Relaxed surfaces of CdIn2Te4 (I-42m)

Miller indices refer to the conventional cell with roughly a = 6.2 Å, c = 12.5 Å. A slab's termination, or an adsorbate's site, needn't be the most stable one. Unless it was free, the lattice is the bulk crystal's, which may come from another functional.

A (001) slab with O added as an adsorbate (4 Cd, 8 In, 1 O and 16 Te atoms), relaxed in r2SCAN+rVV10 with the first 19 atoms held:
29
Lattice="6.2341 0 0 0 12.4683 0 0 0 27.0311" pbc="T T F"
Cd 0 0 7.311
Te 1.632 4.605 7.276
Te 4.603 7.863 7.276
Te 4.351 1.878 7.424
Te 1.883 10.59 7.424
In 3.117 6.234 8.97
In 0.058 3.326 9.104
In 6.176 9.142 9.104
In 3.117 0 9.213
Te 1.327 1.421 10.824
Te 4.797 4.896 10.847
Te 1.438 7.572 10.847
Te 4.908 11.048 10.824
Cd 3.117 3.125 12.266
Cd 3.117 9.343 12.266
Te 4.908 1.421 13.707
Te 1.438 4.896 13.684
Te 4.797 7.572 13.684
Te 1.327 11.048 13.707
In 3.143 0.027 15.303
In 6.185 3.302 15.449
O 0.716 10.481 15.488
In 3.07 6.167 15.577
In 5.844 8.736 15.962
Cd 6.218 12.056 16.997
Te 1.697 1.676 17.098
Te 4.507 4.489 17.241
Te 3.969 10.541 17.256
Te 1.474 7.44 17.476

A (001) slab with O added as an adsorbate (4 Cd, 8 In, 1 O and 16 Te atoms), relaxed in r2SCAN+rVV10 with the first 19 atoms held:
29
Lattice="6.2341 0 0 0 12.4683 0 0 0 27.0311" pbc="T T F"
Cd 0 0 7.311
Te 1.632 4.605 7.276
Te 4.603 7.863 7.276
Te 4.351 1.878 7.424
Te 1.883 10.59 7.424
In 3.117 6.234 8.97
In 0.058 3.326 9.104
In 6.176 9.142 9.104
In 3.117 0 9.213
Te 1.327 1.421 10.824
Te 4.797 4.896 10.847
Te 1.438 7.572 10.847
Te 4.908 11.048 10.824
Cd 3.117 3.125 12.266
Cd 3.117 9.343 12.266
Te 4.908 1.421 13.707
Te 1.438 4.896 13.684
Te 4.797 7.572 13.684
Te 1.327 11.048 13.707
In 0.137 3.187 15.329
In 3.068 12.446 15.356
In 0.05 9.212 15.47
In 3.163 6.107 15.59
Te 1.841 1.823 17.115
Te 1.378 7.521 17.227
Te 4.474 10.775 17.161
Te 5.001 4.481 17.399
Cd 5.541 0.826 17.525
O 4.462 2.677 17.89

A (001) slab with O added as an adsorbate (4 Cd, 8 In, 1 O and 16 Te atoms), relaxed in r2SCAN+rVV10 with the first 19 atoms held:
29
Lattice="6.2341 0 0 0 12.4683 0 0 0 27.0311" pbc="T T F"
Cd 0 0 7.311
Te 1.632 4.605 7.276
Te 4.603 7.863 7.276
Te 4.351 1.878 7.424
Te 1.883 10.59 7.424
In 3.117 6.234 8.97
In 0.058 3.326 9.104
In 6.176 9.142 9.104
In 3.117 0 9.213
Te 1.327 1.421 10.824
Te 4.797 4.896 10.847
Te 1.438 7.572 10.847
Te 4.908 11.048 10.824
Cd 3.117 3.125 12.266
Cd 3.117 9.343 12.266
Te 4.908 1.421 13.707
Te 1.438 4.896 13.684
Te 4.797 7.572 13.684
Te 1.327 11.048 13.707
O 2.857 4.735 15.023
In 3.107 0.015 15.315
In 5.97 3.428 15.409
In 0.099 9.155 15.399
In 3.523 6.434 16.012
Te 1.92 2.039 16.933
Te 4.456 10.688 17.105
Cd 0.078 0.138 17.186
Te 1.703 8.052 17.328
Te 5.126 4.822 17.595

A (001) slab with O added as an adsorbate (4 Cd, 8 In, 1 O and 16 Te atoms), relaxed in r2SCAN+rVV10 with the first 19 atoms held:
29
Lattice="6.2341 0 0 0 12.4683 0 0 0 27.0311" pbc="T T F"
Cd 0 0 7.311
Te 1.632 4.605 7.276
Te 4.603 7.863 7.276
Te 4.351 1.878 7.424
Te 1.883 10.59 7.424
In 3.117 6.234 8.97
In 0.058 3.326 9.104
In 6.176 9.142 9.104
In 3.117 0 9.213
Te 1.327 1.421 10.824
Te 4.797 4.896 10.847
Te 1.438 7.572 10.847
Te 4.908 11.048 10.824
Cd 3.117 3.125 12.266
Cd 3.117 9.343 12.266
Te 4.908 1.421 13.707
Te 1.438 4.896 13.684
Te 4.797 7.572 13.684
Te 1.327 11.048 13.707
In 0.283 3.042 15.319
In 0.007 9.252 15.427
In 2.927 0.288 15.454
In 3.131 6.248 15.524
O 1.253 1.387 16.166
Te 4.368 10.707 17.07
Cd 5.884 0.499 17.249
Te 5.08 4.679 17.186
Te 1.385 7.596 17.217
Te 3.885 2.311 18.044

A (001) slab with S added as an adsorbate (4 Cd, 8 In, 1 S and 16 Te atoms), relaxed in r2SCAN+rVV10 with the first 19 atoms held:
29
Lattice="6.2341 0 0 0 12.4683 0 0 0 27.0311" pbc="T T F"
Cd 0 0 7.311
Te 1.632 4.605 7.276
Te 4.603 7.863 7.276
Te 4.351 1.878 7.424
Te 1.883 10.59 7.424
In 3.117 6.234 8.97
In 0.058 3.326 9.104
In 6.176 9.142 9.104
In 3.117 0 9.213
Te 1.327 1.421 10.824
Te 4.797 4.896 10.847
Te 1.438 7.572 10.847
Te 4.908 11.048 10.824
Cd 3.117 3.125 12.266
Cd 3.117 9.343 12.266
Te 4.908 1.421 13.707
Te 1.438 4.896 13.684
Te 4.797 7.572 13.684
Te 1.327 11.048 13.707
In 0.1 3.178 15.342
In 3.098 12.417 15.345
In 0.051 9.222 15.465
In 3.132 6.167 15.579
Te 1.856 1.813 17.044
Te 1.499 7.677 17.245
Te 4.509 10.781 17.172
Te 5.15 4.769 17.375
Cd 5.6 0.801 17.703
S 4.566 2.861 18.73

A (001) slab with S added as an adsorbate (4 Cd, 8 In, 1 S and 16 Te atoms), relaxed in r2SCAN+rVV10 with the first 19 atoms held:
29
Lattice="6.2341 0 0 0 12.4683 0 0 0 27.0311" pbc="T T F"
Cd 0 0 7.311
Te 1.632 4.605 7.276
Te 4.603 7.863 7.276
Te 4.351 1.878 7.424
Te 1.883 10.59 7.424
In 3.117 6.234 8.97
In 0.058 3.326 9.104
In 6.176 9.142 9.104
In 3.117 0 9.213
Te 1.327 1.421 10.824
Te 4.797 4.896 10.847
Te 1.438 7.572 10.847
Te 4.908 11.048 10.824
Cd 3.117 3.125 12.266
Cd 3.117 9.343 12.266
Te 4.908 1.421 13.707
Te 1.438 4.896 13.684
Te 4.797 7.572 13.684
Te 1.327 11.048 13.707
In 3.062 0.166 15.309
In 5.906 9.426 15.356
In 6.225 3.203 15.473
In 3.221 6.072 15.561
Te 4.181 10.854 17.119
Te 1.701 1.681 17.224
Te 4.747 4.569 17.29
S 2.8 7.47 17.592
Cd 0.638 11.612 17.582
Te 0.748 8.666 17.83

A (001) slab with S added as an adsorbate (4 Cd, 8 In, 1 S and 16 Te atoms), relaxed in r2SCAN+rVV10 with the first 19 atoms held:
29
Lattice="6.2341 0 0 0 12.4683 0 0 0 27.0311" pbc="T T F"
Cd 0 0 7.311
Te 1.632 4.605 7.276
Te 4.603 7.863 7.276
Te 4.351 1.878 7.424
Te 1.883 10.59 7.424
In 3.117 6.234 8.97
In 0.058 3.326 9.104
In 6.176 9.142 9.104
In 3.117 0 9.213
Te 1.327 1.421 10.824
Te 4.797 4.896 10.847
Te 1.438 7.572 10.847
Te 4.908 11.048 10.824
Cd 3.117 3.125 12.266
Cd 3.117 9.343 12.266
Te 4.908 1.421 13.707
Te 1.438 4.896 13.684
Te 4.797 7.572 13.684
Te 1.327 11.048 13.707
In 3.186 12.45 15.303
In 0.076 3.145 15.417
In 0 9.232 15.518
In 3.057 6.195 15.576
Te 1.962 1.819 17.127
Te 4.857 4.713 17.22
Te 4.561 10.87 17.176
Te 0.756 6.983 17.312
S 1.877 9.436 17.288
Cd 0.851 11.804 17.553

A (001) slab with S added as an adsorbate (4 Cd, 8 In, 1 S and 16 Te atoms), relaxed in r2SCAN+rVV10 with the first 19 atoms held:
29
Lattice="6.2341 0 0 0 12.4683 0 0 0 27.0311" pbc="T T F"
Cd 0 0 7.311
Te 1.632 4.605 7.276
Te 4.603 7.863 7.276
Te 4.351 1.878 7.424
Te 1.883 10.59 7.424
In 3.117 6.234 8.97
In 0.058 3.326 9.104
In 6.176 9.142 9.104
In 3.117 0 9.213
Te 1.327 1.421 10.824
Te 4.797 4.896 10.847
Te 1.438 7.572 10.847
Te 4.908 11.048 10.824
Cd 3.117 3.125 12.266
Cd 3.117 9.343 12.266
Te 4.908 1.421 13.707
Te 1.438 4.896 13.684
Te 4.797 7.572 13.684
Te 1.327 11.048 13.707
In 3.249 12.347 15.245
In 0.006 3.21 15.428
In 2.927 6.378 15.473
In 5.715 8.395 16.17
Cd 0.498 11.882 16.375
Te 1.854 1.732 17.057
Te 4.306 4.474 17.123
Te 2.043 8.341 17.227
Te 4.493 10.752 17.303
S 5.902 6.289 17.557

A (001) slab (4 Cd, 8 In and 16 Te atoms), relaxed in r2SCAN+rVV10 with the first 19 atoms held:
28
Lattice="6.2341 0 0 0 12.4683 0 0 0 27.0311" pbc="T T F"
Cd 0 0 7.311
Te 1.632 4.605 7.276
Te 4.603 7.863 7.276
Te 4.351 1.878 7.424
Te 1.883 10.59 7.424
In 3.117 6.234 8.97
In 0.058 3.326 9.104
In 6.176 9.142 9.104
In 3.117 0 9.213
Te 1.327 1.421 10.824
Te 4.797 4.896 10.847
Te 1.438 7.572 10.847
Te 4.908 11.048 10.824
Cd 3.117 3.125 12.266
Cd 3.117 9.343 12.266
Te 4.908 1.421 13.707
Te 1.438 4.896 13.684
Te 4.797 7.572 13.684
Te 1.327 11.048 13.707
In 3.117 0.001 15.316
In 6.173 3.328 15.427
In 0.058 9.142 15.426
In 3.116 6.236 15.56
Te 1.882 1.878 17.106
Te 4.352 10.59 17.106
Cd 0.01 12.457 17.213
Te 4.6 4.607 17.256
Te 1.63 7.865 17.256
